Relaxed structures from a DFT study of Bi on Si's site at the Lomer edge dislocation in Si (Fd-3m)

They can include metastable forms and reference structures, such as a clean host or a free molecule. Learned potentials proposed many of the starting structures, and made any amorphous part.

The defect in the dipole's cell (BiSi559, charge +1), relaxed in r2SCAN:
560
Lattice="19.118 -19.3038 -1.9265 19.1181 19.3038 1.9234 0 0 15.3992" pbc="T T T"
Si 19.201 -17.248 -0.001
Si 21.217 -15.869 -0.001
Si 17.397 -15.835 0
Si 15.892 -11.678 -0.001
Si 19.624 -11.741 -0.002
Si 23.458 -11.746 0.003
Si 12.126 -11.552 -0.001
Si 25.437 -10.39 0.011
Si 10.193 -10.289 -0.001
Si 14.049 -10.29 -0.001
Si 17.781 -10.319 -0.001
Si 21.547 -10.349 0
Si 8.273 -6.472 -0.001
Si 12.114 -6.472 -0.001
Si 15.823 -6.31 -0.001
Si 19.524 -6.195 -0.001
Si 23.387 -6.169 0
Si 27.339 -6.029 0.003
Si 31.285 -6.029 0.003
Si 10.193 -5.238 -0.001
Si 6.491 -5.023 -0.001
Si 13.896 -5.023 -0.001
Si 17.574 -4.815 -0.001
Si 21.387 -4.806 -0.001
Si 25.276 -4.74 0.005
Si 33.348 -4.74 0.005
Si 29.312 -4.566 0.041
Si 9.003 -1.246 -0.001
Si 11.384 -1.246 0
Si 5.412 -0.767 0
Si 14.973 -0.766 -0.001
Si 1.544 -0.71 0.001
Si 18.843 -0.71 0
Si 22.713 -0.663 0.002
Si 35.911 -0.663 0
Si 26.636 -0.51 0.023
Si 31.989 -0.51 0.023
Si 18.853 -18.593 1.923
Si 17.582 -14.48 1.923
Si 21.391 -14.5 1.925
Si 19.532 -13.105 1.924
Si 23.391 -13.144 1.927
Si 15.826 -12.989 1.924
Si 10.194 -9.01 1.924
Si 14.048 -9.007 1.924
Si 17.78 -8.983 1.924
Si 21.546 -8.957 1.923
Si 25.444 -8.937 1.923
Si 29.312 -8.928 1.923
Si 8.262 -7.746 1.924
Si 12.125 -7.745 1.924
Si 15.892 -7.621 1.924
Si 19.624 -7.562 1.923
Si 23.464 -7.572 1.924
Si 27.374 -7.486 1.925
Si 10.193 -3.993 1.924
Si 6.584 -3.723 1.924
Si 13.803 -3.723 1.924
Si 17.385 -3.46 1.923
Si 21.21 -3.436 1.924
Si 25.155 -3.337 1.926
Si 33.47 -3.338 1.926
Si 29.312 -3.095 1.946
Si 8.505 -2.478 1.924
Si 11.882 -2.479 1.924
Si 4.988 -2.099 1.925
Si 15.398 -2.098 1.923
Si 19.193 -2.053 1.924
Si 23.048 -2.018 1.924
Si 35.576 -2.018 1.923
Si 27.046 -1.886 1.928
Si 31.578 -1.887 1.928
Si 7.939 1.892 1.925
Si 12.448 1.892 1.925
Si 3.938 2.019 1.925
Si 16.449 2.019 1.924
Si 20.305 2.055 1.924
Si 24.095 2.112 1.929
Si 34.529 2.113 1.928
Si 27.624 2.488 1.925
Si 31.001 2.488 1.926
Si 10.193 3.106 1.925
Si 6.044 3.339 1.925
Si 14.343 3.338 1.925
Si 18.289 3.435 1.925
Si 22.11 3.468 1.926
Si 25.699 3.728 1.924
Si 32.925 3.729 1.923
Si 29.313 4.001 1.925
Si 8.254 7.474 1.926
Si 12.133 7.474 1.926
Si 16.047 7.557 1.93
Si 19.882 7.562 1.924
Si 23.614 7.625 1.923
Si 27.38 7.751 1.923
Si 10.194 8.916 1.93
Si 14.068 8.914 1.937
Si 17.959 8.953 1.926
Si 21.725 8.985 1.924
Si 25.456 9.012 1.923
Si 23.683 12.993 1.923
Si 16.119 13.134 1.927
Si 19.98 13.108 1.924
Si 18.118 14.497 1.925
Si 21.931 14.487 1.924
Si 19.199 -17.25 3.847
Si 21.215 -15.871 3.848
Si 17.396 -15.836 3.846
Si 15.892 -11.678 3.849
Si 19.626 -11.74 3.848
Si 23.465 -11.736 3.847
Si 12.126 -11.552 3.849
Si 25.447 -10.373 3.847
Si 10.194 -10.289 3.849
Si 14.05 -10.29 3.849
Si 17.782 -10.318 3.849
Si 21.549 -10.348 3.848
Si 8.273 -6.472 3.849
Si 12.114 -6.471 3.849
Si 15.824 -6.31 3.848
Si 19.526 -6.195 3.848
Si 23.391 -6.167 3.847
Si 27.347 -6.032 3.848
Si 31.278 -6.032 3.847
Si 10.193 -5.238 3.849
Si 6.491 -5.023 3.849
Si 13.896 -5.023 3.849
Si 17.575 -4.816 3.848
Si 21.39 -4.807 3.848
Si 25.282 -4.739 3.847
Si 33.342 -4.74 3.847
Si 29.312 -4.571 3.847
Si 9.003 -1.246 3.849
Si 11.384 -1.246 3.849
Si 5.412 -0.767 3.849
Si 14.974 -0.766 3.848
Si 1.542 -0.71 3.85
Si 18.845 -0.71 3.848
Si 22.716 -0.664 3.848
Si 35.908 -0.663 3.847
Si 26.656 -0.532 3.847
Si 31.969 -0.532 3.847
Si 7.546 0.542 3.849
Si 12.84 0.542 3.849
Si 3.605 0.666 3.85
Si 16.781 0.667 3.848
Si 20.653 0.711 3.848
Si 24.521 0.773 3.848
Si 34.104 0.774 3.847
Si 28.121 1.251 3.846
Si 30.503 1.25 3.848
Si 6.168 4.736 3.85
Si 21.925 4.823 3.849
Si 25.608 5.03 3.848
Si 33.016 5.03 3.847
Si 29.312 5.248 3.848
Si 19.974 6.197 3.849
Si 23.679 6.314 3.848
Si 27.39 6.478 3.848
Si 31.234 6.479 3.847
Si 17.959 10.345 3.85
Si 21.725 10.32 3.848
Si 25.457 10.295 3.848
Si 14.062 10.366 3.85
Si 19.881 11.741 3.849
Si 23.614 11.682 3.848
Si 22.12 15.843 3.849
Si 18.296 15.868 3.85
Si 20.312 17.25 3.848
Si 10.193 4.566 3.85
Si 14.219 4.736 3.85
Si 18.114 4.804 3.851
Si 8.231 6.029 3.851
Si 12.155 6.029 3.851
Si 16.113 6.159 3.853
Si 16.041 11.731 3.851
Si 12.132 11.818 3.852
Si 29.313 -3.095 5.748
Si 18.854 -18.592 5.773
Si 17.579 -14.483 5.772
Si 21.391 -14.501 5.771
Si 19.531 -13.107 5.772
Si 23.391 -13.144 5.768
Si 15.826 -12.99 5.773
Si 10.194 -9.01 5.774
Si 14.049 -9.008 5.774
Si 17.78 -8.983 5.773
Si 21.546 -8.957 5.772
Si 25.444 -8.937 5.772
Si 29.312 -8.928 5.772
Si 8.262 -7.746 5.774
Si 12.125 -7.745 5.774
Si 15.892 -7.621 5.773
Si 19.624 -7.562 5.772
Si 23.465 -7.572 5.77
Si 27.374 -7.486 5.77
Si 10.193 -3.993 5.774
Si 6.584 -3.723 5.774
Si 13.803 -3.723 5.773
Si 17.385 -3.46 5.773
Si 21.21 -3.436 5.772
Si 25.155 -3.337 5.768
Si 33.47 -3.338 5.768
Si 8.505 -2.478 5.774
Si 11.882 -2.479 5.774
Si 4.988 -2.099 5.774
Si 15.398 -2.098 5.773
Si 19.193 -2.053 5.773
Si 23.048 -2.018 5.771
Si 35.576 -2.018 5.771
Si 27.046 -1.886 5.767
Si 31.578 -1.886 5.767
Si 7.939 1.892 5.774
Si 12.447 1.891 5.774
Si 3.938 2.019 5.774
Si 16.449 2.019 5.773
Si 20.306 2.054 5.772
Si 24.096 2.112 5.767
Si 34.529 2.113 5.765
Si 27.624 2.488 5.768
Si 31.001 2.488 5.769
Si 10.193 3.105 5.774
Si 6.044 3.338 5.774
Si 14.342 3.338 5.774
Si 18.29 3.433 5.773
Si 22.11 3.467 5.772
Si 25.699 3.728 5.772
Si 32.925 3.729 5.771
Si 29.313 4.001 5.77
Si 8.256 7.48 5.774
Si 12.131 7.48 5.774
Si 16.04 7.567 5.774
Si 19.88 7.563 5.774
Si 23.613 7.626 5.773
Si 27.38 7.752 5.773
Si 10.194 8.923 5.774
Si 14.058 8.931 5.774
Si 17.956 8.955 5.774
Si 21.723 8.986 5.773
Si 25.456 9.013 5.773
Si 23.682 12.993 5.773
Si 16.115 13.136 5.774
Si 19.979 13.108 5.774
Si 18.115 14.497 5.774
Si 21.93 14.487 5.773
Si 19.199 -17.249 7.698
Si 21.216 -15.869 7.697
Si 17.394 -15.838 7.698
Si 15.891 -11.679 7.698
Si 19.624 -11.741 7.697
Si 23.457 -11.746 7.692
Si 12.125 -11.553 7.698
Si 25.436 -10.39 7.684
Si 10.194 -10.289 7.698
Si 14.049 -10.291 7.698
Si 17.78 -10.319 7.698
Si 21.546 -10.349 7.695
Si 8.273 -6.472 7.699
Si 12.114 -6.471 7.698
Si 15.823 -6.31 7.698
Si 19.524 -6.195 7.697
Si 23.387 -6.169 7.694
Si 27.34 -6.029 7.692
Si 31.285 -6.029 7.692
Si 10.193 -5.237 7.699
Si 6.491 -5.023 7.699
Si 13.896 -5.023 7.698
Si 17.573 -4.815 7.698
Si 21.387 -4.806 7.696
Si 25.276 -4.739 7.689
Si 33.348 -4.74 7.69
Si 29.312 -4.565 7.654
Si 9.003 -1.246 7.698
Si 11.384 -1.246 7.699
Si 5.412 -0.767 7.699
Si 14.973 -0.766 7.698
Si 1.544 -0.71 7.699
Si 18.843 -0.71 7.697
Si 22.714 -0.664 7.695
Si 35.911 -0.663 7.694
Si 26.636 -0.51 7.672
Si 31.989 -0.51 7.671
Si 7.546 0.542 7.699
Si 12.84 0.543 7.698
Si 3.606 0.666 7.699
Si 16.78 0.667 7.698
Si 20.651 0.712 7.697
Si 24.509 0.783 7.69
Si 34.116 0.785 7.688
Si 28.12 1.256 7.693
Si 30.504 1.256 7.694
Si 10.193 4.566 7.698
Si 6.167 4.736 7.698
Si 14.219 4.735 7.698
Si 18.115 4.803 7.697
Si 21.927 4.82 7.698
Si 25.608 5.029 7.696
Si 33.016 5.029 7.696
Si 29.312 5.245 7.696
Si 8.231 6.029 7.697
Si 12.155 6.028 7.697
Si 16.113 6.159 7.695
Si 19.975 6.196 7.698
Si 23.679 6.314 7.697
Si 27.391 6.477 7.697
Si 31.233 6.478 7.696
Si 17.959 10.345 7.698
Si 21.725 10.32 7.698
Si 25.457 10.295 7.698
Si 14.062 10.366 7.698
Si 16.041 11.731 7.697
Si 19.881 11.741 7.698
Si 23.614 11.682 7.698
Si 12.132 11.818 7.696
Si 22.12 15.843 7.698
Si 18.296 15.868 7.697
Si 20.312 17.25 7.698
Si 29.313 -2.927 9.418
Si 18.852 -18.592 9.623
Si 17.579 -14.483 9.623
Si 21.391 -14.499 9.622
Si 19.531 -13.107 9.622
Si 23.392 -13.142 9.621
Si 15.826 -12.99 9.623
Si 10.194 -9.01 9.623
Si 14.047 -9.008 9.623
Si 17.777 -8.985 9.623
Si 21.54 -8.96 9.62
Si 25.42 -8.966 9.607
Si 29.312 -8.946 9.623
Si 8.262 -7.746 9.624
Si 12.124 -7.745 9.623
Si 15.89 -7.622 9.623
Si 19.619 -7.562 9.622
Si 23.456 -7.574 9.617
Si 27.348 -7.532 9.582
Si 10.193 -3.993 9.623
Si 6.584 -3.723 9.624
Si 13.803 -3.722 9.623
Si 17.383 -3.46 9.622
Si 21.207 -3.436 9.62
Si 25.152 -3.34 9.61
Si 33.473 -3.341 9.611
Si 8.505 -2.478 9.623
Si 11.881 -2.478 9.624
Si 4.989 -2.099 9.624
Si 15.398 -2.098 9.623
Si 19.191 -2.052 9.622
Si 23.045 -2.015 9.621
Si 35.578 -2.015 9.62
Si 27.015 -1.845 9.595
Si 31.609 -1.845 9.595
Si 7.939 1.892 9.623
Si 12.448 1.892 9.623
Si 3.938 2.019 9.624
Si 16.45 2.019 9.623
Si 20.307 2.055 9.622
Si 24.1 2.109 9.621
Si 34.525 2.11 9.62
Si 27.623 2.488 9.618
Si 31.002 2.487 9.619
Si 10.193 3.106 9.623
Si 6.043 3.339 9.623
Si 14.343 3.338 9.623
Si 18.29 3.435 9.623
Si 22.112 3.465 9.623
Si 25.699 3.729 9.621
Si 32.925 3.729 9.621
Si 29.313 4 9.62
Si 8.254 7.474 9.622
Si 12.133 7.474 9.622
Si 16.047 7.557 9.619
Si 19.882 7.561 9.623
Si 23.614 7.625 9.622
Si 27.381 7.75 9.622
Si 10.194 8.916 9.618
Si 14.068 8.913 9.61
Si 17.959 8.952 9.622
Si 21.725 8.985 9.622
Si 25.457 9.012 9.622
Si 23.683 12.993 9.622
Si 16.119 13.134 9.621
Si 19.98 13.108 9.623
Si 18.118 14.497 9.622
Si 21.931 14.487 9.623
Si 19.199 -17.249 11.548
Si 21.216 -15.869 11.547
Si 17.394 -15.838 11.547
Si 15.891 -11.679 11.548
Si 19.624 -11.741 11.547
Si 23.461 -11.742 11.547
Si 12.125 -11.553 11.548
Si 25.442 -10.383 11.547
Si 10.194 -10.289 11.548
Si 14.049 -10.291 11.548
Si 17.781 -10.319 11.548
Si 21.547 -10.348 11.547
Si 8.275 -6.473 11.549
Si 12.112 -6.472 11.548
Si 15.818 -6.311 11.548
Si 19.511 -6.198 11.547
Si 23.351 -6.177 11.547
Si 27.133 -6.197 11.548
Si 31.49 -6.196 11.547
Si 10.193 -5.237 11.548
Si 6.494 -5.023 11.549
Si 13.893 -5.023 11.548
Si 17.566 -4.815 11.548
Si 21.366 -4.805 11.547
Si 25.219 -4.731 11.547
Si 33.405 -4.732 11.547
Bi 29.312 -4.568 11.547
Si 9.003 -1.246 11.548
Si 11.384 -1.246 11.549
Si 5.412 -0.767 11.549
Si 14.974 -0.766 11.548
Si 1.542 -0.71 11.549
Si 18.845 -0.71 11.548
Si 22.718 -0.664 11.548
Si 35.906 -0.663 11.546
Si 26.66 -0.52 11.547
Si 31.965 -0.52 11.547
Si 7.545 0.543 11.549
Si 12.84 0.543 11.548
Si 3.605 0.667 11.549
Si 16.781 0.667 11.548
Si 20.653 0.712 11.547
Si 24.519 0.777 11.548
Si 34.106 0.778 11.546
Si 28.122 1.262 11.546
Si 30.502 1.262 11.547
Si 10.193 4.566 11.548
Si 6.167 4.736 11.548
Si 14.22 4.735 11.548
Si 18.114 4.804 11.548
Si 21.927 4.82 11.548
Si 25.608 5.028 11.547
Si 33.016 5.028 11.547
Si 29.312 5.244 11.547
Si 8.23 6.027 11.547
Si 12.156 6.027 11.547
Si 16.112 6.161 11.547
Si 19.975 6.196 11.548
Si 23.68 6.313 11.547
Si 27.391 6.476 11.547
Si 31.233 6.477 11.546
Si 14.086 10.337 11.534
Si 17.965 10.342 11.547
Si 21.728 10.319 11.547
Si 25.458 10.294 11.547
Si 16.05 11.729 11.544
Si 19.885 11.74 11.547
Si 23.616 11.682 11.547
Si 12.158 11.771 11.508
Si 22.121 15.843 11.548
Si 18.298 15.868 11.546
Si 20.314 17.252 11.547
Si 18.855 -18.591 13.473
Si 17.579 -14.483 13.473
Si 21.392 -14.499 13.473
Si 19.531 -13.107 13.472
Si 23.392 -13.142 13.473
Si 15.826 -12.99 13.474
Si 10.194 -9.01 13.473
Si 14.047 -9.008 13.473
Si 17.777 -8.985 13.473
Si 21.54 -8.96 13.473
Si 25.42 -8.967 13.487
Si 29.312 -8.947 13.471
Si 8.262 -7.746 13.474
Si 12.124 -7.746 13.473
Si 15.89 -7.622 13.473
Si 19.62 -7.563 13.473
Si 23.456 -7.574 13.477
Si 27.348 -7.533 13.513
Si 10.193 -3.993 13.473
Si 6.584 -3.723 13.474
Si 13.803 -3.723 13.473
Si 17.383 -3.46 13.473
Si 21.207 -3.436 13.474
Si 25.152 -3.34 13.484
Si 33.473 -3.341 13.484
Si 8.505 -2.478 13.473
Si 11.881 -2.478 13.474
Si 4.989 -2.099 13.475
Si 15.397 -2.098 13.473
Si 19.191 -2.052 13.474
Si 23.045 -2.015 13.474
Si 35.579 -2.015 13.473
Si 27.015 -1.845 13.499
Si 31.61 -1.845 13.499
Si 7.938 1.892 13.474
Si 12.448 1.892 13.474
Si 3.938 2.019 13.474
Si 16.45 2.019 13.473
Si 20.307 2.055 13.473
Si 24.1 2.108 13.474
Si 34.525 2.11 13.473
Si 27.623 2.488 13.474
Si 31.002 2.487 13.476
Si 10.193 3.106 13.473
Si 6.043 3.339 13.473
Si 14.343 3.338 13.474
Si 18.289 3.435 13.473
Si 22.112 3.465 13.473
Si 25.699 3.729 13.473
Si 32.925 3.729 13.473
Si 29.313 4 13.473
Si 8.253 7.472 13.473
Si 12.135 7.471 13.474
Si 16.044 7.561 13.474
Si 19.882 7.562 13.473
Si 23.614 7.625 13.472
Si 27.381 7.75 13.472
Si 10.194 8.909 13.474
Si 14.063 8.92 13.474
Si 17.958 8.954 13.474
Si 21.725 8.985 13.473
Si 25.457 9.012 13.472
Si 23.687 12.992 13.472
Si 16.156 13.126 13.474
Si 19.994 13.105 13.473
Si 18.139 14.499 13.473
Si 21.939 14.488 13.473
Si 29.312 -2.927 13.676
Si 7.546 0.543 15.399
Si 12.84 0.543 15.399
Si 3.606 0.667 15.399
Si 16.78 0.667 15.398
Si 20.65 0.712 15.398
Si 24.509 0.784 15.406
Si 34.116 0.785 15.405
Si 28.12 1.256 15.399
Si 30.504 1.256 15.401
Si 10.193 4.566 15.399
Si 6.167 4.736 15.399
Si 14.22 4.735 15.399
Si 18.114 4.804 15.399
Si 21.927 4.82 15.398
Si 25.608 5.029 15.398
Si 33.016 5.029 15.398
Si 29.312 5.245 15.398
Si 8.23 6.027 15.4
Si 12.156 6.027 15.4
Si 16.112 6.161 15.4
Si 19.975 6.196 15.398
Si 23.679 6.314 15.398
Si 27.391 6.477 15.398
Si 31.233 6.478 15.397
Si 14.085 10.337 15.413
Si 17.965 10.342 15.4
Si 21.728 10.319 15.398
Si 25.458 10.295 15.397
Si 16.049 11.729 15.404
Si 19.885 11.74 15.399
Si 23.616 11.682 15.397
Si 12.158 11.771 15.439
Si 22.121 15.843 15.399
Si 18.299 15.868 15.4
Si 20.314 17.252 15.398
